Relaxed structures from a DFT study of these cases:
- bis(ethylcyclopentadienyl)ruthenium adsorbed on a full inhibitor layer of butanethiol (bound by BuSH → C4H9S* + ½ H2; 5.9 per nm²) on bare Mo(110)
- the reaction Ru(EtCp)2 → C14H17Ru* + H* (by C-H scission; Ru(EtCp)2 = bis(ethylcyclopentadienyl)ruthenium) at a full inhibitor layer of butanethiol (bound by BuSH → C4H9S* + ½ H2; 5.9 per nm²) on bare Mo(110)
- the reaction Ru(EtCp)2 → Ru(EtCp)* + EtCp* (Ru(EtCp)2 = bis(ethylcyclopentadienyl)ruthenium) at a full inhibitor layer of butanethiol (bound by BuSH → C4H9S* + ½ H2; 5.9 per nm²) on bare Mo(110)
- the reaction [C4H9S]* + Ru(EtCp)2 → EtCp* + [C4H9S]Ru(EtCp) (Ru(EtCp)2 = bis(ethylcyclopentadienyl)ruthenium) at a full inhibitor layer of butanethiol (bound by BuSH → C4H9S* + ½ H2; 5.9 per nm²) on bare Mo(110)
- bis(ethylcyclopentadienyl)ruthenium adsorbed on a full inhibitor layer of butanethiol (bound by BuSH → C4H9S* + ½ H2; 5.9 per nm²), less one molecule per cell, on bare Mo(110)
- the reaction Ru(EtCp)2 → C14H17Ru* + H* (by C-H scission; Ru(EtCp)2 = bis(ethylcyclopentadienyl)ruthenium) at a full inhibitor layer of butanethiol (bound by BuSH → C4H9S* + ½ H2; 5.9 per nm²), less one molecule per cell, on bare Mo(110)
- the reaction Ru(EtCp)2 → Ru(EtCp)* + EtCp* (Ru(EtCp)2 = bis(ethylcyclopentadienyl)ruthenium) at a full inhibitor layer of butanethiol (bound by BuSH → C4H9S* + ½ H2; 5.9 per nm²), less one molecule per cell, on bare Mo(110)
- the reaction [C4H9S]* + Ru(EtCp)2 → EtCp* + [C4H9S]Ru(EtCp) (Ru(EtCp)2 = bis(ethylcyclopentadienyl)ruthenium) at a full inhibitor layer of butanethiol (bound by BuSH → C4H9S* + ½ H2; 5.9 per nm²), less one molecule per cell, on bare Mo(110)

They can include metastable forms and reference structures, such as a clean host or a free molecule. Learned potentials proposed many of the starting structures, and made any amorphous part.

A slab (C46H90Mo88RuS8), relaxed in r2SCAN+rVV10 with the first 44 atoms held:
233
Lattice="12.9631 0 0 -6.1003 11.8623 0 0 0 32.5" pbc="T T F"
Mo 6.482 0 6
Mo 9.15 0.539 6
Mo 11.819 1.078 6
Mo 1.525 1.618 6
Mo 4.194 2.157 6
Mo 6.863 2.696 6
Mo 9.532 3.235 6
Mo -0.762 3.774 6
Mo 1.906 4.314 6
Mo 4.575 4.853 6
Mo 7.244 5.392 6
Mo -3.05 5.931 6
Mo -0.381 6.47 6
Mo 2.288 7.01 6
Mo 4.957 7.549 6
Mo 7.625 8.088 6
Mo -2.669 8.627 6
Mo 0 9.166 6
Mo 2.669 9.706 6
Mo 5.338 10.245 6
Mo -4.957 10.784 6
Mo -2.288 11.323 6
Mo 0 0 8.223
Mo 2.669 0.539 8.223
Mo 5.338 1.078 8.223
Mo 8.007 1.618 8.223
Mo 10.676 2.157 8.223
Mo 0.381 2.696 8.223
Mo 3.05 3.235 8.223
Mo 5.719 3.774 8.223
Mo 8.388 4.314 8.223
Mo -1.906 4.853 8.223
Mo 0.763 5.392 8.223
Mo 3.431 5.931 8.223
Mo 6.1 6.47 8.223
Mo 8.769 7.01 8.223
Mo -1.525 7.549 8.223
Mo 1.144 8.088 8.223
Mo 3.813 8.627 8.223
Mo 6.482 9.166 8.223
Mo -3.813 9.706 8.223
Mo -1.144 10.245 8.223
Mo 1.525 10.784 8.223
Mo 4.194 11.323 8.223
Mo 1.545 1.613 10.436
Mo 6.833 2.707 10.433
Mo 1.881 4.342 10.431
Mo 4.553 4.865 10.448
Mo 7.258 5.386 10.423
Mo -3.052 5.945 10.444
Mo 2.296 7.003 10.441
Mo -2.64 8.623 10.433
Mo 5.357 10.218 10.425
Mo -2.295 11.334 10.43
Mo 9.141 0.532 10.454
Mo 11.812 1.089 10.456
Mo 4.183 2.163 10.456
Mo 9.538 3.23 10.521
Mo -0.781 3.749 10.46
Mo -0.389 6.458 10.494
Mo 4.961 7.548 10.459
Mo 7.624 8.092 10.451
Mo 0.014 9.18 10.465
Mo 2.658 9.709 10.459
Mo -4.955 10.785 10.451
Mo 0.404 11.857 10.473
Mo 4.226 11.252 12.549
Mo 5.295 1.075 12.602
Mo 0.386 2.714 12.575
Mo 3.062 3.271 12.641
Mo 5.712 3.817 12.604
Mo 8.372 4.339 12.612
Mo 0.833 5.43 12.603
Mo 3.403 5.923 12.645
Mo 6.137 6.495 12.608
Mo 8.737 6.994 12.605
Mo -1.507 7.547 12.649
Mo 1.125 8.073 12.629
Mo 3.852 8.632 12.596
Mo -3.761 9.726 12.58
Mo -1.173 10.252 12.614
Mo -6.074 11.86 12.585
Mo 2.626 0.534 12.666
Mo 7.886 1.682 12.711
Mo 10.627 2.06 12.727
Mo 6.511 9.188 12.658
Mo -1.926 4.859 12.765
Mo 1.543 10.806 12.766
S 9.143 0.436 14.324
S 3.803 1.817 14.383
S -1.033 3.269 14.378
S 4.674 7.174 14.416
S 0.256 9.475 14.419
S -5.16 10.429 14.414
S 7.152 3.344 14.519
S -2.739 6.437 14.48
H 7.563 5.319 15.811
H -0.849 7.034 15.841
H 7.735 8.574 15.905
H 8.88 4.156 16.008
C 7.791 4.266 16.007
H 4.613 5.403 16.02
C -1.926 7.146 15.993
H -2.17 8.212 15.973
H 2.637 9.416 16.027
H 11.346 0.27 16.11
C 9.276 0.798 16.139
H 1.202 3.796 16.107
C 4.31 6.452 16.094
C 7.622 9.647 16.092
C 3.548 1.86 16.217
H 9.374 1.884 16.205
C -0.836 3.157 16.203
H 3.224 6.496 16.214
C 0.55 9.8 16.234
H 0.583 10.889 16.318
H 2.525 1.52 16.403
H -0.634 2.099 16.39
H 6.6 9.846 16.425
H 5.58 1.296 16.539
H 3.622 2.92 16.479
H 0.082 5.075 16.533
H 8.326 0.502 16.592
C 10.463 0.08 16.734
H 11.17 3.422 16.662
C 0.306 4.015 16.702
H 1.725 8.058 16.65
C 1.829 9.148 16.719
H -3.307 10.035 16.655
H 4.2 10.86 16.685
H -1.661 11.837 16.714
H -0.338 9.435 16.758
C 4.591 1.036 16.938
H 6.125 7.096 17.042
H 4.824 8.268 17.11
C -4.312 10.164 17.076
H 6.071 3.853 17.226
H -2.23 5.399 17.206
C 5.043 7.196 17.193
H -4.442 11.245 17.213
C 7.163 3.765 17.294
C -2.406 6.479 17.264
H 7.378 2.698 17.42
H 9.473 6.605 17.355
H 12.838 0.005 18.172
C 10.733 0.496 18.175
H 10.904 1.578 18.222
C 0.578 3.766 18.182
H 2.658 4.368 18.154
C 2.198 9.549 18.152
H 2.145 10.64 18.241
H 0.79 2.699 18.332
H -4.115 8.407 18.294
H 3.245 9.283 18.336
C 4.564 1.273 18.444
H 7.435 5.597 18.381
H -0.627 6.837 18.403
C -4.41 9.453 18.425
C 7.67 4.535 18.51
H 8.764 4.476 18.541
C -1.699 7.042 18.49
H -1.796 8.134 18.488
H 4.654 2.348 18.638
H 4.855 5.624 18.648
H 1.539 5.665 18.555
C 4.661 6.701 18.584
H 5.687 10.538 18.643
C 1.739 4.6 18.699
H 3.582 6.82 18.72
H 7.509 9.428 18.747
C 5.835 11.618 18.734
H 9.851 0.305 18.796
H 6.657 0.866 18.81
H 3.591 0.97 18.845
H -0.326 3.983 18.764
H -0.482 11.317 18.988
H 0.276 9.161 19.102
C 5.678 0.531 19.167
H 1.409 7.819 19.19
C 1.331 8.908 19.227
H -2.527 10.221 19.187
C -3.566 10.106 19.509
H 6.48 7.31 19.61
C 5.397 7.427 19.701
H 5.181 8.499 19.672
H -3.947 11.102 19.749
H 6 4.045 19.812
C 7.093 4.036 19.828
H 1.924 4.434 19.763
C -2.228 6.484 19.804
H 6.007 11.843 19.786
H -2.107 5.4 19.853
H -3.294 6.701 19.921
H 7.412 3.012 20.043
H 9.828 3.042 20.014
H 5.642 0.695 20.247
H 1.634 9.23 20.225
H -3.567 9.518 20.43
H -0.7 1.995 20.5
H 4.247 10.616 20.626
H 1.839 11.811 20.631
H 7.416 4.666 20.659
H -1.702 6.913 20.66
H 5.1 7.057 20.685
C 10.29 2.935 20.983
C 11.575 2.37 21.242
H 6.414 9.874 21.399
C 3.738 11 21.497
C 2.459 11.633 21.496
H 6.878 11.424 22.104
C 9.726 3.334 22.235
Ru 10.043 1.181 22.254
C 6.647 10.382 22.337
H 8.759 3.791 22.372
C -1.166 2.415 22.651
C 8.239 0.115 22.845
H 7.541 9.913 22.751
C 4.225 10.951 22.842
H 7.336 0.603 23.179
H -0.281 2.073 23.168
C 10.655 3.012 23.277
C 5.485 10.3 23.32
H 5.272 9.246 23.539
C 3.226 11.556 23.672
H 5.772 10.756 24.273
C 10.515 3.316 24.735
H 8.474 4.062 24.745
H 3.289 11.665 24.745
H -2.007 4.302 24.929
H 8.616 2.331 25.048
C 9.078 3.3 25.241
H 11.117 2.598 25.3
H 9.041 3.497 26.313

A slab (C32H72Mo88S8), relaxed in r2SCAN+rVV10 with the first 44 atoms held:
200
Lattice="12.9631 0 0 -6.1003 11.8623 0 0 0 27.5" pbc="T T F"
Mo 6.482 0 6
Mo 9.15 0.539 6
Mo 11.819 1.078 6
Mo 1.525 1.618 6
Mo 4.194 2.157 6
Mo 6.863 2.696 6
Mo 9.532 3.235 6
Mo -0.762 3.774 6
Mo 1.906 4.314 6
Mo 4.575 4.853 6
Mo 7.244 5.392 6
Mo -3.05 5.931 6
Mo -0.381 6.47 6
Mo 2.288 7.01 6
Mo 4.957 7.549 6
Mo 7.625 8.088 6
Mo -2.669 8.627 6
Mo 0 9.166 6
Mo 2.669 9.706 6
Mo 5.338 10.245 6
Mo -4.957 10.784 6
Mo -2.288 11.323 6
Mo 0 0 8.223
Mo 2.669 0.539 8.223
Mo 5.338 1.078 8.223
Mo 8.007 1.618 8.223
Mo 10.676 2.157 8.223
Mo 0.381 2.696 8.223
Mo 3.05 3.235 8.223
Mo 5.719 3.774 8.223
Mo 8.388 4.314 8.223
Mo -1.906 4.853 8.223
Mo 0.763 5.392 8.223
Mo 3.431 5.931 8.223
Mo 6.1 6.47 8.223
Mo 8.769 7.01 8.223
Mo -1.525 7.549 8.223
Mo 1.144 8.088 8.223
Mo 3.813 8.627 8.223
Mo 6.482 9.166 8.223
Mo -3.813 9.706 8.223
Mo -1.144 10.245 8.223
Mo 1.525 10.784 8.223
Mo 4.194 11.323 8.223
Mo 11.814 1.104 10.448
Mo 1.535 1.615 10.436
Mo 6.856 2.704 10.437
Mo 4.554 4.863 10.444
Mo 7.249 5.391 10.423
Mo -3.048 5.959 10.436
Mo 2.296 6.989 10.442
Mo 0.001 9.154 10.449
Mo -2.299 11.346 10.413
Mo 6.522 0.002 10.468
Mo 9.156 0.52 10.453
Mo 4.199 2.166 10.457
Mo 9.525 3.223 10.491
Mo -0.776 3.772 10.458
Mo 1.891 4.314 10.453
Mo -0.378 6.469 10.466
Mo 4.968 7.551 10.463
Mo 7.628 8.09 10.463
Mo -2.658 8.643 10.487
Mo 2.663 9.707 10.453
Mo 5.351 10.246 10.458
Mo -4.968 10.786 10.455
Mo 2.668 0.508 12.598
Mo 5.314 1.053 12.619
Mo 10.697 2.149 12.649
Mo 0.397 2.68 12.595
Mo 5.734 3.799 12.565
Mo 8.441 4.398 12.634
Mo -1.903 4.897 12.625
Mo 0.807 5.398 12.634
Mo 3.4 5.889 12.615
Mo 6.114 6.505 12.621
Mo 8.713 6.978 12.598
Mo 1.146 8.039 12.591
Mo 3.831 8.62 12.595
Mo -3.732 9.707 12.636
Mo -1.119 10.294 12.564
Mo 4.199 11.336 12.578
Mo -6.05 11.849 12.645
Mo 3.073 3.238 12.67
Mo -1.503 7.531 12.74
Mo 6.443 9.216 12.674
Mo 1.524 10.759 12.73
Mo 7.964 1.627 12.755
S 7.234 3.274 14.37
S -1.015 3.491 14.383
S 4.54 7.164 14.424
S 0.034 9.249 14.376
S 8.9 0.171 14.474
S 3.843 1.664 14.464
S -3.287 8.109 14.494
S 7.16 10.553 14.687
H 7.601 7.894 15.659
H -2.635 11.539 15.722
H 5.201 11.558 15.714
H 2.72 6.664 15.893
H 7.079 0.113 16.001
C 3.285 0.73 15.963
H 2.208 0.881 16.028
H 3.996 5.435 15.994
C 3.797 6.509 15.998
C 8.622 7.641 15.959
H 1.901 10.458 16.008
H 10.653 2.427 16.107
H 8.699 6.556 16.061
H -1.51 9.038 16.147
C 5.994 10.914 16.096
C 1.981 11.543 16.071
C -1.444 3.095 16.152
C 7.45 3.287 16.201
C -0.451 9.299 16.175
H 6.726 5.298 16.254
H 8.518 3.447 16.373
H 5.555 9.962 16.414
H -0.59 2.537 16.542
H -2.5 4.937 16.458
H -0.362 10.348 16.464
H 7.175 2.291 16.55
H 5.546 4.09 16.736
H 0.384 0.628 16.805
C 6.6 4.373 16.828
H 0.241 7.352 16.766
C -1.722 4.345 16.959
H -0.824 4.975 16.971
H -3.76 9.438 16.969
H 5.081 1.135 17.085
C 0.321 8.39 17.109
H 1.389 8.64 17.093
C 3.994 1.15 17.237
C 4.366 7.202 17.217
H 5.461 7.167 17.186
H 4.09 8.265 17.192
C -3.912 8.379 17.21
C 6.797 11.575 17.205
C 8.813 0.09 17.327
H 9.053 1.16 17.308
H 3.663 11.418 17.373
H 3.728 2.185 17.485
H -2.944 7.991 17.543
H -5.327 10.926 17.475
H 7.107 8.749 18.047
H -2.132 11.069 18.149
H 11.304 0.763 18.195
C 6.958 4.612 18.293
C 8.041 8.26 18.346
H 2.522 0.147 18.422
C 3.613 0.216 18.384
H 9.889 3.429 18.362
C 10.816 4.016 18.389
H 8.016 4.885 18.358
C 12.104 0.065 18.458
H 7.021 0.28 18.497
H 4.176 5.525 18.55
H 2.772 6.566 18.503
C 3.865 6.576 18.512
H 7.793 7.207 18.506
C -0.227 8.525 18.533
H -1.245 8.128 18.56
H 1.662 10.56 18.578
C 1.889 11.631 18.57
H 6.397 5.477 18.656
H -3.054 5.95 18.767
H -0.318 9.588 18.783
H 5.512 11.025 18.844
H 7.265 2.548 18.904
H -1.395 3.369 18.853
H 5.622 3.137 19.141
H 0.524 1.573 19.179
C 6.676 3.42 19.195
C -2.346 5.263 19.239
H -1.405 5.802 19.365
H 0.729 6.766 19.376
H -4.108 9.909 19.494
C -0.001 0.688 19.552
C 0.614 7.831 19.593
H 1.616 8.264 19.647
C -4.403 8.868 19.643
C 4.134 0.647 19.747
C 4.367 7.313 19.746
H 4.05 8.36 19.729
H 5.225 0.713 19.758
H 5.46 7.307 19.79
C 8.684 0.15 19.87
H 8.973 1.205 19.87
H -5.348 11.851 19.919
H 3.742 1.629 20.023
H -3.522 8.328 20
H 3.493 11.425 20.015
H 6.911 3.642 20.238
H 10.234 5.02 20.232
H 12.353 0.999 20.404
H 7.807 8.841 20.433
H -2.264 11.802 20.525
H 0.158 7.923 20.581
H 3.992 6.864 20.668
H 1.936 11.844 20.733

A slab (C46H90Mo88RuS8), relaxed in r2SCAN+rVV10 with the first 44 atoms held:
233
Lattice="12.9631 0 0 -6.1003 11.8623 0 0 0 32.5" pbc="T T F"
Mo 6.482 0 6
Mo 9.15 0.539 6
Mo 11.819 1.078 6
Mo 1.525 1.618 6
Mo 4.194 2.157 6
Mo 6.863 2.696 6
Mo 9.532 3.235 6
Mo -0.762 3.774 6
Mo 1.906 4.314 6
Mo 4.575 4.853 6
Mo 7.244 5.392 6
Mo -3.05 5.931 6
Mo -0.381 6.47 6
Mo 2.288 7.01 6
Mo 4.957 7.549 6
Mo 7.625 8.088 6
Mo -2.669 8.627 6
Mo 0 9.166 6
Mo 2.669 9.706 6
Mo 5.338 10.245 6
Mo -4.957 10.784 6
Mo -2.288 11.323 6
Mo 0 0 8.223
Mo 2.669 0.539 8.223
Mo 5.338 1.078 8.223
Mo 8.007 1.618 8.223
Mo 10.676 2.157 8.223
Mo 0.381 2.696 8.223
Mo 3.05 3.235 8.223
Mo 5.719 3.774 8.223
Mo 8.388 4.314 8.223
Mo -1.906 4.853 8.223
Mo 0.763 5.392 8.223
Mo 3.431 5.931 8.223
Mo 6.1 6.47 8.223
Mo 8.769 7.01 8.223
Mo -1.525 7.549 8.223
Mo 1.144 8.088 8.223
Mo 3.813 8.627 8.223
Mo 6.482 9.166 8.223
Mo -3.813 9.706 8.223
Mo -1.144 10.245 8.223
Mo 1.525 10.784 8.223
Mo 4.194 11.323 8.223
Mo 11.816 1.099 10.444
Mo 1.52 1.624 10.433
Mo 6.859 2.703 10.427
Mo 4.561 4.865 10.435
Mo 7.25 5.386 10.425
Mo -3.03 5.962 10.441
Mo 0.001 9.159 10.433
Mo 2.646 9.726 10.414
Mo -2.316 11.344 10.396
Mo 6.51 0.017 10.47
Mo 9.149 0.527 10.456
Mo 4.191 2.17 10.468
Mo 9.539 3.231 10.478
Mo -0.759 3.783 10.472
Mo 1.915 4.33 10.481
Mo -0.377 6.469 10.452
Mo 2.302 6.982 10.456
Mo 4.96 7.539 10.46
Mo 7.623 8.095 10.473
Mo -2.671 8.637 10.475
Mo 5.345 10.244 10.473
Mo -4.986 10.771 10.465
Mo 1.157 8.084 12.532
Mo 3.806 8.614 12.528
Mo -1.145 10.294 12.518
Mo 2.633 0.462 12.587
Mo 5.311 1.042 12.607
Mo 10.703 2.141 12.616
Mo 0.39 2.678 12.623
Mo 5.775 3.808 12.576
Mo 8.476 4.412 12.596
Mo 6.149 6.49 12.577
Mo 8.747 6.996 12.612
Mo -3.745 9.678 12.637
Mo 4.185 11.354 12.569
Mo -6.05 11.832 12.648
Mo 3.102 3.17 12.663
Mo -1.865 4.895 12.653
Mo 0.848 5.368 12.666
Mo -1.481 7.518 12.725
Mo 1.508 10.76 12.746
Mo 7.957 1.659 12.754
Mo 6.386 9.198 12.797
Mo 3.337 5.958 12.88
H 4.232 4.389 13.671
S 0.089 9.354 14.311
S 3.713 1.544 14.429
S -1.1 3.4 14.429
S 7.259 3.415 14.382
S 4.872 7.594 14.406
S 8.797 0.172 14.465
S -3.158 8.113 14.498
S 7.191 10.619 14.724
H 0.926 5.46 14.796
C 2.018 5.734 14.836
H 1.961 6.768 15.194
H 2.719 3.826 15.531
H 11.539 0.1 15.707
H 10.433 1.994 15.773
H 8.702 6.433 15.827
C 2.622 4.828 15.945
H 7.919 8.026 15.93
H 6.97 0.476 15.96
H 1.948 1.303 15.966
C 11.18 2.749 16.033
H 4.97 3.457 16.021
H 6.891 5.081 15.993
C 8.875 7.5 15.984
H -1.478 9.68 16.025
C -0.387 9.685 16.05
C 8.047 0.572 16.121
C 3.025 1.388 16.133
C 7.016 3.998 16.108
C 4.285 7.923 16.147
H 3.814 8.908 16.078
C 5.974 11.08 16.052
H 3.641 5.169 16.153
H 5.25 10.275 16.16
H 8.262 1.631 16.26
H 3.496 7.191 16.312
H -0.048 10.697 16.26
H 9.819 4.372 16.351
H -0.939 2.257 16.523
H 3.236 2.351 16.597
C 5.792 3.367 16.732
H 7.93 3.806 16.666
H -0.157 7.686 16.72
H -2.908 11.181 16.692
H 5.962 2.295 16.878
C 10.601 3.839 16.904
H 1.263 8.693 16.94
C 3.552 0.295 17.034
H 4.646 0.274 16.996
C 0.169 8.684 17.022
H -1.588 4.577 17.122
H 6.052 8.646 17.143
H 2.362 10.567 17.127
H 0.517 0.359 17.169
C 1.79 4.758 17.213
H 5.86 6.907 17.199
C -3.36 7.772 17.288
C 5.309 7.852 17.255
H -2.962 8.792 17.281
C 6.747 11.343 17.333
C 2.472 11.643 17.296
H -2.5 7.097 17.378
H 3.542 11.833 17.387
H 7.441 10.512 17.525
H 1.396 2.583 17.564
H 1.495 6.898 17.66
C 1.186 3.609 17.811
H 5.114 5.053 17.886
C 1.208 5.885 17.86
H 9.107 2.723 17.989
C 5.418 4.016 18.059
C 10.05 3.237 18.201
H 11.3 0.551 18.351
H 8.117 6.667 18.376
H 7.896 8.39 18.408
H 1.998 0.619 18.47
C 3.087 0.58 18.463
H 7.567 1.255 18.491
H 10.732 2.451 18.542
H 4.525 3.527 18.458
C 8.661 7.613 18.476
C -0.263 9.016 18.458
H -0.558 10.065 18.478
C 7.852 0.203 18.584
C 4.6 7.967 18.605
H 3.971 8.867 18.593
C 5.864 11.569 18.551
H 3.415 1.584 18.75
C 0.169 4.025 18.721
H 7.397 4.58 18.705
C 0.155 5.457 18.728
H 3.909 7.122 18.712
H -1.169 8.46 18.707
H 5.21 10.701 18.684
H 0.811 11.516 18.669
H 9.316 5.119 18.97
C 6.562 3.981 19.06
H -2.756 10.412 19.141
H 6.933 2.964 19.209
H -0.485 3.371 19.274
C 9.849 4.239 19.326
H -0.516 6.094 19.286
H 1.731 9.267 19.26
C 0.788 8.79 19.535
C -2.559 11.426 19.493
Ru 1.959 4.766 19.589
H -2.162 4.584 19.727
H 0.997 7.734 19.697
H -1.489 11.506 19.701
H 0.315 0.92 19.792
H 6.187 7.141 19.834
C -3.636 7.682 19.844
C 5.543 8.024 19.799
H 6.195 8.899 19.751
C 6.631 11.836 19.84
C 8.679 0.037 19.853
H 9.52 0.734 19.86
H -2.828 6.954 19.933
H 2.99 10.892 19.944
H 6.287 4.362 20.042
H -3.211 8.669 20.034
H -5.602 11.046 20.038
H 9.273 3.81 20.15
H 4.772 2.478 20.256
H 4.755 5.443 20.339
H -3.088 11.555 20.44
H 0.466 9.218 20.489
H 8.608 7.477 20.641
H 12.055 0.024 20.696
H 8.077 0.231 20.744
C 3.797 5.176 20.746
H 4.994 8.072 20.741
H 2.813 7.178 20.957
C 3.354 3.858 21.09
C 2.769 6.107 21.08
H 3.477 1.751 21.181
C 4.16 2.601 21.151
C 2.036 3.989 21.627
C 1.673 5.37 21.628
H 1.424 3.17 21.979
H 0.737 5.783 21.972
H 5.622 1.639 22.441
C 5.065 2.577 22.385
H 5.784 3.398 22.358
H 4.478 2.681 23.3

A slab (C46H90Mo88RuS8), relaxed in r2SCAN+rVV10 with the first 44 atoms held:
233
Lattice="12.9631 0 0 -6.1003 11.8623 0 0 0 32.5" pbc="T T F"
Mo 6.482 0 6
Mo 9.15 0.539 6
Mo 11.819 1.078 6
Mo 1.525 1.618 6
Mo 4.194 2.157 6
Mo 6.863 2.696 6
Mo 9.532 3.235 6
Mo -0.762 3.774 6
Mo 1.906 4.314 6
Mo 4.575 4.853 6
Mo 7.244 5.392 6
Mo -3.05 5.931 6
Mo -0.381 6.47 6
Mo 2.288 7.01 6
Mo 4.957 7.549 6
Mo 7.625 8.088 6
Mo -2.669 8.627 6
Mo 0 9.166 6
Mo 2.669 9.706 6
Mo 5.338 10.245 6
Mo -4.957 10.784 6
Mo -2.288 11.323 6
Mo 0 0 8.223
Mo 2.669 0.539 8.223
Mo 5.338 1.078 8.223
Mo 8.007 1.618 8.223
Mo 10.676 2.157 8.223
Mo 0.381 2.696 8.223
Mo 3.05 3.235 8.223
Mo 5.719 3.774 8.223
Mo 8.388 4.314 8.223
Mo -1.906 4.853 8.223
Mo 0.763 5.392 8.223
Mo 3.431 5.931 8.223
Mo 6.1 6.47 8.223
Mo 8.769 7.01 8.223
Mo -1.525 7.549 8.223
Mo 1.144 8.088 8.223
Mo 3.813 8.627 8.223
Mo 6.482 9.166 8.223
Mo -3.813 9.706 8.223
Mo -1.144 10.245 8.223
Mo 1.525 10.784 8.223
Mo 4.194 11.323 8.223
Mo 9.146 0.532 10.449
Mo 11.816 1.1 10.445
Mo 1.523 1.613 10.427
Mo 6.856 2.704 10.423
Mo 4.564 4.862 10.435
Mo 7.249 5.389 10.426
Mo -3.036 5.964 10.434
Mo 2.301 6.975 10.444
Mo 2.639 9.724 10.411
Mo -2.3 11.335 10.424
Mo 6.507 0.014 10.468
Mo 4.191 2.171 10.467
Mo 9.54 3.231 10.478
Mo -0.762 3.777 10.468
Mo 1.918 4.321 10.49
Mo -0.375 6.465 10.45
Mo 4.96 7.539 10.454
Mo 7.623 8.099 10.47
Mo -2.667 8.641 10.482
Mo 0.001 9.162 10.455
Mo 5.347 10.245 10.468
Mo -4.981 10.773 10.469
Mo 1.123 8.097 12.547
Mo 3.798 8.613 12.511
Mo 2.648 0.494 12.587
Mo 5.311 1.05 12.617
Mo 10.69 2.124 12.629
Mo 0.387 2.672 12.612
Mo 3.086 3.183 12.647
Mo 5.76 3.802 12.581
Mo 8.467 4.42 12.59
Mo -1.875 4.887 12.642
Mo 6.152 6.493 12.566
Mo 8.744 6.999 12.613
Mo -3.741 9.678 12.64
Mo -1.135 10.285 12.585
Mo 4.195 11.343 12.551
Mo -6.03 11.831 12.648
Mo 7.925 1.677 12.731
Mo 0.844 5.378 12.661
Mo -1.505 7.489 12.71
Mo 1.545 10.785 12.749
Mo 6.371 9.197 12.795
Mo 3.342 5.968 12.864
H 4.23 4.392 13.663
S 8.875 0.267 14.447
S -1.09 3.409 14.404
S 7.257 3.467 14.399
S 4.854 7.605 14.395
S 0.275 9.408 14.371
S 3.801 1.518 14.489
S -3.179 8.116 14.511
S 7.152 10.622 14.734
H 0.977 5.421 14.772
C 2.061 5.733 14.796
H 1.969 6.77 15.135
H 2.844 3.863 15.608
H -2.864 11.337 15.638
H 11.597 0.253 15.658
H 8.706 6.42 15.844
H 7.783 7.938 15.789
C 3.165 0.527 15.928
H 10.543 2.06 15.877
C 2.686 4.893 15.94
H 6.804 5.213 15.909
H 3.774 9.055 15.913
H 7.093 0.55 16.005
H 2.107 0.786 15.976
C 8.77 7.503 15.959
C 5.968 11.217 16.049
C 8.167 0.726 16.113
C 11.255 2.867 16.065
H 4.998 3.502 16.086
C 7.011 4.154 16.097
C 4.207 8.065 16.08
H 8.31 1.806 16.17
H 9.838 4.457 16.231
H 3.68 5.296 16.162
C 0.571 9.519 16.196
H 5.19 10.471 16.198
H 3.394 7.366 16.274
H 1.527 9.021 16.373
H 0.678 10.58 16.407
H -1.5 9.328 16.522
H -0.836 2.461 16.583
H 7.945 4.067 16.653
C 5.847 3.47 16.77
C 10.621 3.996 16.843
H -0.624 7.857 16.848
H 6.08 2.413 16.916
H -1.6 4.774 17.028
H 5.99 8.782 17.024
C -0.584 8.942 16.976
H 0.605 0.44 17.098
H 4.937 0.528 17.148
C 3.882 0.821 17.231
C 1.809 4.865 17.169
C 5.194 8.061 17.219
H 2.76 10.831 17.165
C 8.793 0.052 17.309
H 5.676 7.081 17.296
C -3.611 7.907 17.299
H -3.301 8.955 17.253
C 6.766 11.492 17.313
H 9.816 0.411 17.409
H 3.873 1.897 17.427
H 1.262 7.004 17.404
H -2.711 7.318 17.506
H 1.631 2.692 17.647
H 7.39 10.62 17.551
C 1.103 5.981 17.701
C 1.3 3.705 17.832
H 9.161 2.865 17.948
H 5.564 5.201 18.008
C 5.487 4.112 18.107
C 10.056 3.458 18.16
H -2.842 10.883 18.241
H 11.475 0.923 18.3
H 4.434 3.923 18.335
H 7.549 8.48 18.276
C 3.235 0.102 18.409
H 2.18 0.372 18.446
H 7.887 6.781 18.428
C 8.358 7.771 18.444
H 3.913 9.333 18.372
C 12.038 0.015 18.531
C 4.461 8.395 18.519
C -0.569 9.35 18.45
H -0.706 10.434 18.484
C 8 0.374 18.576
H 7.725 1.43 18.558
H 10.77 2.75 18.589
C 0.105 5.52 18.614
H 0.955 11.686 18.551
C 0.236 4.096 18.707
H 3.7 7.626 18.69
H 5.191 11.104 18.727
H 9.042 5.26 18.802
H 1.588 9.339 18.753
H -1.448 8.925 18.943
H 7.414 3.637 18.973
H -0.612 6.141 19.13
C 9.742 4.524 19.195
H -0.362 3.438 19.318
C 6.362 3.627 19.254
C 0.678 8.995 19.25
H 0.783 7.923 19.409
H 6.104 2.6 19.526
Ru 1.977 5.028 19.489
H -2.317 5.054 19.49
H 6.071 9.347 19.629
C 3.873 0.454 19.744
H 0.562 1.127 19.66
C 5.356 8.53 19.743
H 4.946 0.243 19.754
C -0.098 0.264 19.785
C -3.984 8.042 19.807
C 8.744 0.081 19.872
H 3.744 1.519 19.944
H 5.935 7.622 19.92
H -3.596 9.064 19.858
H 2.984 10.906 19.918
H 9.623 0.722 19.968
H 4.742 5.903 20.037
H -3.152 7.363 20.008
H -5.568 11.266 20.029
H 9.301 4.092 20.096
H 6.261 4.243 20.149
H 0.646 9.474 20.233
C 3.838 5.585 20.525
H 12.224 0.462 20.648
H 8.251 7.925 20.612
H 4.769 8.729 20.643
H -2.684 11.762 20.568
H 8.104 0.259 20.739
H 4.108 3.373 20.708
H 2.719 7.505 20.835
C 3.498 4.246 20.875
C 2.768 6.433 20.945
H 1.759 2.173 21.508
C 2.217 4.246 21.508
C 1.772 5.607 21.554
H 0.442 3.203 22.039
H 0.833 5.945 21.969
C 1.525 3.061 22.101
H 3.012 2.661 23.632
C 1.936 2.832 23.557
H 1.424 1.964 23.977
H 1.695 3.701 24.171
